Relaxed structures: amorphous As40Te48Se12

A learned potential made each cell by melting and quenching, and DFT then relaxed it at 0 K.

A cell of the glass, with its volume free (40 As, 12 Se and 48 Te atoms), relaxed in r2SCAN+rVV10:
100
Lattice="14.6638 0 0 0 14.6638 0 0 0 14.6638" pbc="T T T"
Se 1.978 5.162 0.009
As 7.899 4.875 0.354
As 5.393 4.485 0.71
As 3.046 11.648 0.666
As 11.034 13.808 0.654
As 8.878 12.687 0.942
Te 11.218 4.551 1.213
As 13.764 3.949 1.338
As 5.423 12.362 1.348
Te 14.634 8.83 1.444
Te 14.26 13.073 1.4
Se 10.126 1.157 1.636
Te 6.7 7.691 1.712
Te 10.93 8.559 1.835
As 2.122 13.694 1.808
Te 2.954 9.722 2.403
Te 13.847 1.661 2.643
As 8.073 0.346 2.719
As 8.553 9.319 2.714
Se 4.977 14.22 2.742
Te 10.491 12.143 3.155
Te 3.496 6.205 3.349
Te 14.469 5.551 3.498
Te 7.242 2.695 3.634
As 2.012 4.02 3.621
As 9.66 5.924 3.918
Te 2.713 12.868 4.252
Te 11.744 2.136 4.352
Te 0.896 10.618 4.549
As 9.128 13.799 4.697
As 8.46 7.967 4.808
As 7.149 12.302 4.764
Te 5.509 5.646 5.135
Te 11.871 6.715 5.168
Te 5.067 9.509 5.305
As 2.702 1.333 5.521
Te 8.863 3.938 5.532
Te 0.245 0.309 5.763
Te 1.144 7.38 5.902
Se 2.321 3.674 5.983
Te 10.551 9.093 5.975
As 5.781 13.894 6.138
Te 13.555 2.686 6.422
Te 13.591 10.928 6.591
As 4.7 7.429 6.892
As 7.53 10.971 6.858
Se 7.52 0.657 7.037
Te 3.664 10.959 7.275
Se 12.18 13.637 7.465
Te 14.13 8.39 7.767
As 7.005 7.543 7.896
Te 3.254 0.452 7.957
Se 9.402 12.027 7.971
Te 11.308 4.825 8.136
As 5.786 12.294 8.082
Te 10.851 0.959 8.409
As 14.384 13.57 8.469
As 4.799 2.479 8.588
Te 6.959 5.11 8.944
As 8.644 14.137 8.869
Te 14.615 5.224 9.061
Te 10.288 7.347 9.166
Te 2.722 5.545 9.681
Te 14.397 1.215 9.894
Te 6.129 9.07 9.86
Se 6.187 1.517 10.334
As 10.203 3.698 10.258
Te 2.473 8.917 10.361
Te 2.351 11.681 10.43
As 3.305 3.118 10.49
Te 14.023 11.869 10.544
As 8.828 5.751 10.719
Te 8.668 9.153 11.013
Te 11.184 12.139 11.362
Se 13.558 8.556 11.538
As 5.491 3.476 11.614
Te 14.099 3.871 11.607
As 11.667 4.796 11.952
As 8.302 11.765 12.156
As 14.375 14.569 12.165
As 0.455 6.885 12.612
Te 11.063 14.575 12.588
Te 5.76 11 12.744
Te 2.357 14.296 12.683
As 2.064 8.763 12.969
As 11.809 8.062 13.14
Se 8.576 3.423 13.182
Te 7.73 14.329 13.251
As 4.016 5.552 13.503
As 10.942 3.117 13.649
Se 13.951 1.846 13.697
As 5.324 13.367 13.748
Te 2.046 2.281 13.923
Te 7.755 7.228 13.852
Se 4.093 7.921 13.929
Te 5.041 2.269 14.036
As 8.833 10.552 14.276
Te 14.58 10.966 14.329
As 11.305 10.198 14.42
As 13.566 6.963 14.578

A cell of the glass, with its volume free (40 As, 12 Se and 48 Te atoms), relaxed in r2SCAN+rVV10:
100
Lattice="14.7975 0 0 0 14.7975 0 0 0 14.7975" pbc="T T T"
Te 6.181 6.39 0.03
Te 7.675 2.954 0.091
Se 2.709 9.519 0.355
Te 13.554 14.714 0.392
As 11.194 13.525 0.676
Te 6.227 0.682 0.795
Te 9.565 8.896 0.845
Se 6.775 12.138 0.853
As 12.187 3.15 1.104
Te 10.547 5.249 1.112
As 2.241 7.371 1.346
Te 3.541 4.077 1.402
Te 2.825 13.193 1.374
As 1.236 11.091 1.52
As 14.179 4.59 1.642
As 10.196 0.761 1.764
As 6.247 9.998 1.872
Te 1.197 2.695 2.12
Te 12.716 8.04 2.242
As 8.621 3.931 2.388
Se 11.539 12.064 2.533
As 7.291 6.072 2.738
Se 8.306 14.59 2.765
As 8.474 10.005 2.972
Te 13.941 0.296 3.158
Se 3.844 7.549 3.168
Te 0.482 7.928 3.283
As 12.999 4.193 3.779
As 3.657 5.222 3.795
As 11.463 0.789 3.89
As 11.633 6.261 3.96
Te 1.961 10.757 4.016
As 3.289 13.063 3.968
Te 6.161 2.601 4.14
Te 8.31 7.863 4.482
As 10.695 13.308 4.462
Te 5.639 12.002 4.565
As 6.023 5.14 4.658
Te 2.814 2.034 5.331
As 14.602 5.071 5.45
Te 8.67 2.13 5.641
As 12.858 10.807 5.594
Se 12.645 13.135 5.952
Te 9.681 4.58 6.069
Se 12.98 6.762 6.061
Te 6.358 14.147 6.249
Te 0.298 1.23 6.295
Te 8.774 10.661 6.496
Te 4.174 9.522 6.64
As 13.621 3.314 6.922
Te 1.402 12.44 6.915
As 6.145 7.83 7.076
As 11.173 9.823 7.205
Te 4.048 0.363 7.315
Te 3.388 5.448 7.297
As 14.608 10.354 7.318
Te 1.99 7.83 7.366
Te 10.336 14.764 8.422
Te 8.115 1.633 8.502
Te 9.57 7.39 8.469
As 7.662 9.239 8.497
Se 6.712 4.752 8.628
As 0.333 3.975 8.73
As 5.114 6.537 8.99
Se 11.265 11.393 8.991
Te 5.389 12.191 8.959
Te 14.022 6.335 9.197
As 1.729 13.3 9.393
As 14.094 13.582 9.389
As 13.613 11.134 9.494
Te 10.395 4.036 9.777
As 8.357 5.736 10.114
Se 14.037 2.546 10.354
As 7.546 12.847 10.379
Te 2.835 3.38 10.706
Te 4.145 10.418 10.721
As 5.587 2.287 10.813
As 1.648 11.245 10.782
Te 1.278 6.777 11.04
Te 10.889 0.161 11.096
As 12.656 8.826 11.281
Se 7.922 1.586 11.451
As 4.652 0.188 11.801
Te 7.544 10.767 11.978
Te 13.633 13.592 11.986
Te 5.203 6.32 12.094
As 0.753 2.802 12.24
As 6.974 14.274 12.346
Te 10.631 4.555 12.505
As 11.26 10.466 12.492
As 4.616 3.747 12.627
Te 10.508 7.936 12.607
Te 1.513 12.938 12.782
Te 14.629 8.957 13.016
Te 0.265 5.294 13.127
Te 12.232 2.376 13.353
Te 5.383 11.654 13.503
Se 4.048 0.966 14.006
Te 12.925 10.689 14.502
As 7.117 8.813 14.62

A cell of the glass, with its volume free (40 As, 12 Se and 48 Te atoms), relaxed in r2SCAN+rVV10:
100
Lattice="14.6377 0 0 0 14.6377 0 0 0 14.6377" pbc="T T T"
Te 9.241 0.056 0.173
Se 3.656 10.847 0.231
As 0.642 8.023 0.302
Te 9.861 8.257 0.253
Se 14.116 1.929 0.398
Te 8.781 4.038 0.385
As 12.505 5.262 0.518
As 5.068 4.677 0.614
As 1.449 11.84 0.621
Te 5.53 14.31 0.944
Te 7.063 7.737 1.157
As 12.261 2.998 1.526
Te 3.076 3.171 1.515
Te 13.515 9.644 1.531
As 7.766 12.936 1.498
Te 12.566 14.061 1.455
Te 0.165 5.772 1.63
As 10.783 6.368 1.986
As 9.233 1.973 2.085
As 6.982 4.651 2.23
As 2.265 13.584 2.201
Te 4.477 7.259 2.679
Te 11.358 11.912 2.704
Se 7.013 2.269 2.96
As 11.959 8.226 3.142
Te -0.001 14.435 3.27
As 8.327 10.295 3.45
As 8.134 7.834 3.56
As 13.313 3.269 3.808
Te 1.008 8.95 3.896
Se 6.025 10.964 3.944
As 13.647 6.857 4.3
Te 2.831 12.151 4.335
Te 8.598 14.341 4.403
Te 3.762 2.472 4.581
Te 2.883 5.16 4.608
Te 11.516 4.945 4.678
Se 12.215 1.329 4.812
As 5.945 7.749 4.795
As 0.407 11.395 4.943
As 10.679 12.919 5.046
Se 6.406 5.492 5.645
Te 9.656 10.557 5.734
Se 5.039 14.09 5.805
As 6.596 12.236 5.944
Te 2.638 8.081 5.995
As 6.703 1.153 6.386
Te 0.889 4.6 6.633
As 8.51 6.268 6.562
Te 1.285 0.336 6.671
Te 13.058 7.754 6.833
As 13.391 1.522 6.901
As 0.923 10.701 7.273
Te 4.606 2.696 7.411
Te 9.497 2.819 7.366
As 13.099 10.365 7.502
Te 4.872 10.82 7.48
As 0.887 6.944 7.773
Te 7.575 8.454 7.76
Te 12.162 14.167 8.059
As 7.405 14.326 8.209
As 8.434 4.876 8.587
Te 1.398 12.971 8.63
As 2.178 2.084 8.699
Te 4.059 6.357 9.109
As 10.288 9.131 9.21
Te 9.682 11.791 9.209
Te 10.683 6.006 9.439
As 5.252 14.193 9.502
Te 8.83 1.355 9.668
Se 12.442 2.823 9.667
As 5.567 11.698 9.85
Te 12.986 9.482 9.961
As 13.335 0.655 10.208
Te 6.321 7.787 10.16
Te 0.198 5.188 10.276
Se 2.484 0.701 10.464
Te 3.142 10.894 10.615
As 3.696 4.637 11.087
As 1.244 7.292 11.411
Te 9.058 9.06 11.495
Te 6.511 0.227 11.74
Te 6.228 4.482 11.775
As 12.317 3.852 11.852
Te 14.117 11.923 11.891
Te 10.022 12.983 11.858
Te 10.186 6.606 12.213
As 12.059 0.139 12.334
Se 10.776 2.132 12.678
Te 0.082 3.292 12.8
As 2.793 6.079 12.948
Se 14.016 7.631 12.974
Se 4.487 7.854 13.028
As 2.837 9.612 12.975
Te 11.764 11.215 13.215
As 5.292 13.036 13.298
Te 1.14 13.652 13.408
Te 3.454 1.845 13.665
As 5.973 2.828 13.811
Te 7.26 11.388 13.978

A cell of the glass, with its volume free (40 As, 12 Se and 48 Te atoms), relaxed in r2SCAN+rVV10:
100
Lattice="14.6402 0 0 0 14.6402 0 0 0 14.6402" pbc="T T T"
Te 3.393 8.433 0.482
As 11.413 11.941 0.498
Te 8.303 3.479 0.557
Te 13.851 7.539 0.59
Te 5.583 14.161 0.555
As 1.784 12.369 0.68
Te 12.766 4.139 0.93
Te 11.361 1.702 1.138
As 10.162 7.407 1.094
Te 4.515 1.997 1.185
Te 4.299 5.306 1.528
Te 9.519 13.362 1.634
Te 4.079 12.278 1.974
As 12.031 8.682 2.104
Te 8.316 8.742 2.437
Te 0.373 11.057 2.469
Se 1.178 0.321 2.915
Te 9.903 5.345 2.875
Te 0.36 3.678 3.142
As 2.975 9.507 3.212
As 1.626 7.368 3.308
Se 5.282 8.723 3.728
As 12.519 6.94 3.816
Te 11.488 13.492 3.751
Te 8.85 1.938 4.047
As 5.252 5.396 3.984
As 13.947 1.29 4.078
As 1.368 12.864 4.219
Se 5.214 2.972 4.329
As 8.591 7.026 4.416
Te 11.08 10.91 4.879
Te 14.486 8.367 4.977
Te 2.953 5.996 5.16
Te 8.347 10.869 5.292
Te 5.505 13.988 5.464
As 7.165 3.068 5.713
Te 14.131 4.482 5.675
Te 10.861 7.745 5.694
Te 13.904 13.385 5.693
As 5.299 9.939 5.821
As 10.801 2.016 5.873
Te 2.716 10.373 5.898
Te 2.947 0.387 5.976
As 0.233 1.996 6.315
As 6.773 1.002 7.091
Te 9.764 14.515 7.133
Te 10.111 4.033 7.473
Se 5.153 8.365 7.681
Se 14.167 10.625 7.722
As 13.009 1.593 7.943
Te 4.672 4.826 7.853
Te 8.018 11.526 8
As 12.451 5.307 8.088
As 7.405 7.571 8.074
Te 0.732 7.14 8.225
As 4.873 2.209 8.289
As 12.493 12.246 8.432
As 2.998 0.496 8.612
As 10.686 9.095 8.824
Te 1.418 3.48 9.042
Se 4.58 13.362 9.035
As 8.018 2.697 9.396
Te 13.969 14.257 9.486
As 9.754 0.872 9.556
As 13.479 3.459 9.591
As 8.337 9.374 9.576
As 14.601 9.229 9.676
As 2.161 10.387 9.796
Te 6.469 6.048 10.03
Te 11.113 6.723 9.965
As 2.003 5.792 10.143
Se 5.807 2.105 10.477
Te 11.588 10.905 10.55
Te 8.378 13.658 10.842
As 5.335 9.905 11.131
Se 3.203 8.732 11.185
As 5.021 13.874 11.385
Te 0.894 12.073 11.498
As 8.573 3.711 11.592
Te 11.039 2.932 11.787
Te 14.59 5.877 11.798
Te 8.274 7.381 12.043
Te 2.464 14.449 12.13
Se 4.698 11.726 12.613
Te 14.205 1.63 12.697
Se 3.501 4.546 12.654
Se 8.857 0.186 13.086
As 7.359 2.099 13.074
Te 11.475 5.246 13.231
As 6.383 8.862 13.154
Se 12.008 13.306 13.193
As 3.333 2.245 13.456
Te 14.249 9.658 13.47
Te 7.583 11.208 13.488
As 1.471 5.16 13.847
Te 10.139 10.008 13.831
As 2.118 10.341 13.899
As 1.117 2.73 14.503
As 13.276 0.116 14.63
Te 6.707 5.62 14.635

A cell of the glass, with its volume free (40 As, 12 Se and 48 Te atoms), relaxed in r2SCAN+rVV10:
100
Lattice="14.752 0 0 0 14.752 0 0 0 14.752" pbc="T T T"
Te 14.403 6.467 0.251
As 7.907 7.733 0.347
Te 10.531 7.738 0.324
As 5.623 10.96 0.254
Te 2.744 5.897 0.435
As 10.083 14.667 0.408
Te 4.781 0.096 0.534
As 9.241 12.305 0.804
Te 2.16 12.099 0.867
Te 5.36 4.783 1.109
Se 13.776 10.252 1.074
Te 2.949 8.625 1.245
As 7.969 5.729 1.847
Te 8.137 1.537 1.902
Te 13.194 0.889 2.046
Te 1.308 3.079 2.123
As 7.212 12.769 2.149
As 3.018 14.157 2.326
Te 10.708 4.68 2.711
As 10.642 8.794 2.711
As 13.148 8.601 2.769
As 2.405 5.008 3.538
Te 14.38 13.55 3.474
As 4.827 4.615 3.705
Te 7.461 10.697 3.743
Te 13.863 2.937 3.811
Se 7.61 7.021 3.757
As 7.963 14.468 3.772
Te 1.709 7.932 3.929
Te 4.948 1.988 4.065
Te 4.707 10.619 4.111
Te 10.344 13.387 4.089
As 4.515 13.255 4.155
As 10.288 6.873 4.418
Te 9.184 3.157 4.467
As 13.133 10.333 4.52
Te 1.005 10.472 4.825
Te 12.975 6.439 5.068
As 1.797 0.841 5.207
As 11.562 0.641 5.315
As 2.614 13.307 5.718
As 13.326 13.693 5.917
Te 10.282 9.29 6.032
Te 2.209 4.355 6.083
As 3.59 2.115 6.338
As 12.796 8.75 6.385
Te 9.661 4.735 6.823
Te 6.628 4.955 6.768
Te 7.853 0.982 6.962
Te 6.71 8.339 6.957
Te 12.511 4.056 7.066
Te 0.19 0.584 7.263
As 5.926 10.885 7.402
As 10.433 0.234 7.515
As 3.766 7.608 7.485
As 3.541 10.126 7.541
Se 1.24 7.681 7.663
Se 4.004 13.656 7.651
Te 8.921 8.438 8.623
Se 13.959 11.033 8.633
Te 11.42 2.166 8.941
As 0.547 5.814 9.046
Te 8.81 12.461 9.047
As 2.256 12.99 9.197
As 7.022 4.571 9.287
Te 12.974 7.042 9.386
Te 7.163 1.88 9.457
As 4.559 4.656 9.571
Se 4.304 7.078 9.776
As 0.023 9.064 9.903
Te 6.319 11.438 9.946
As 3.166 1.615 10.001
Se 0.865 2.48 10.096
Te 3.063 10.535 10.083
Se 13.093 14.079 10.346
As 14.507 12.225 10.652
Se 3.196 14.191 11.04
Te 7.577 8.713 11.219
Te 10.355 11.908 11.211
Se 10.587 5.252 11.537
Te 1.328 6.574 11.507
Te 10.519 9.125 11.489
As 12.806 4.252 11.889
Se 4.527 4.472 11.986
Te 13.47 10.071 12.103
As 3.55 2.324 12.369
As 13.572 6.595 12.36
As 13.075 0.565 12.549
As 1.07 2.895 12.464
Te 9.349 0.46 12.686
Te 7.507 6.315 12.936
Te 7.969 2.763 13.154
Se 0.602 0.694 13.358
Te 4.383 9.278 13.402
Te 7.68 11.648 13.511
As 9.801 4.633 13.726
As 4.145 12.619 13.954
Te 12.489 13.38 14.209
Te 12.229 3.414 14.301
As 0.525 8.941 14.511

A cell of the glass, with its volume free (40 As, 12 Se and 48 Te atoms), relaxed in r2SCAN+rVV10:
100
Lattice="14.7528 0 0 0 14.7528 0 0 0 14.7528" pbc="T T T"
Se 3.247 3.307 0.324
Se 2.534 10.411 0.436
Te 9.884 13.163 0.406
Te 5.944 13.071 0.46
Te 13.57 9.156 0.687
As 1.831 6.638 0.807
As 5.188 4.563 0.996
As 11.791 0.172 1.136
Te 3.349 14.038 1.082
Te 8.615 9.537 1.22
Te 14.416 2.393 1.307
Te 10.492 3.709 1.348
Te 8.732 5.831 1.354
As 14.199 6.549 1.391
As 10.567 7.771 1.374
As 13.61 13.232 1.398
Te 5.053 7.808 1.934
Te 6.302 2.424 2.109
As 0.83 10.545 2.112
Te 0.513 0.076 2.729
Te 7.4 14.171 3.145
As 4.313 5.573 3.152
Te 10.41 11.272 3.292
As 12.936 11.894 3.397
Te 0.429 3.954 3.544
Te 2.929 2.546 3.583
As 4.909 9.677 3.8
Te 11.104 8.302 3.914
Te 1.13 8.505 3.866
As 10.341 3.798 4.019
As 10.648 0.152 4.1
Te 4.916 14.104 4.337
Te 1.987 12.225 4.383
Te 12.15 5.642 4.478
Se 11.94 2.097 4.586
Te 6.57 5.626 4.604
As 7.189 9.093 4.722
Te 12.68 13.692 5.307
Se 7.662 11.344 5.51
As 3.74 8.347 5.561
Te 8.583 0.343 5.653
As 0.625 10.397 5.704
As 5.358 11.974 5.886
As 3.134 2.576 6.183
Te 1.971 4.934 6.506
Te 11.307 11.11 6.649
Se 1.087 1.385 6.774
As 6.28 4.554 6.999
Te 14.13 7.39 6.971
Te 5.985 8.735 7.129
As 2.697 10.063 7.05
Te 8.886 4.772 7.182
Se 13.021 3.561 7.325
Te 10.066 8.576 7.395
As 12.413 5.737 8.134
Se 14.589 12.849 8.103
As 0.511 3.263 8.178
Te 6.06 13.057 8.186
As 10.868 13.871 8.262
As 5.594 6.512 8.448
Te 4.005 0.045 8.56
As 2.092 8.219 8.746
As 12.455 12.006 8.9
Te 14.436 9.039 9.401
As 8.44 9.139 9.417
Te 8.085 1.397 9.635
As 9.184 5.386 9.681
Te 9.234 12.43 9.724
Se 14.246 1.102 9.966
Te 10.875 1.222 10.008
As 2.742 12.965 9.971
As 7.37 6.976 10.117
Te 2.898 5.207 10.249
As 0.311 13.534 10.401
Te 13.326 4.852 10.464
Te 3.742 9.381 10.535
Te 2.873 2.52 10.888
Te 7.814 3.628 11.145
Te 10.527 8.85 11.097
As 10.889 12.713 11.699
Te 0.771 10.645 11.785
As 0.426 2.19 11.932
Te 14.003 6.964 12.122
Se 3.772 12.892 12.131
Te 7.436 10.638 12.538
As 4.025 5.715 12.584
As 3.916 8.174 12.872
As 9.978 14.687 12.907
Te 9.566 7.008 12.987
As 10.041 10.829 13.093
Se 0.833 0.135 13.213
Te 13.253 11.067 13.246
As 3.248 0.202 13.31
Se 6.541 0.038 13.423
Se 12.112 0.867 13.571
As 1.983 4.93 13.785
As 7.397 8.371 13.844
As 1.641 8.535 13.901
Te 12.944 5.343 14.193
Te 7.916 1.855 14.71
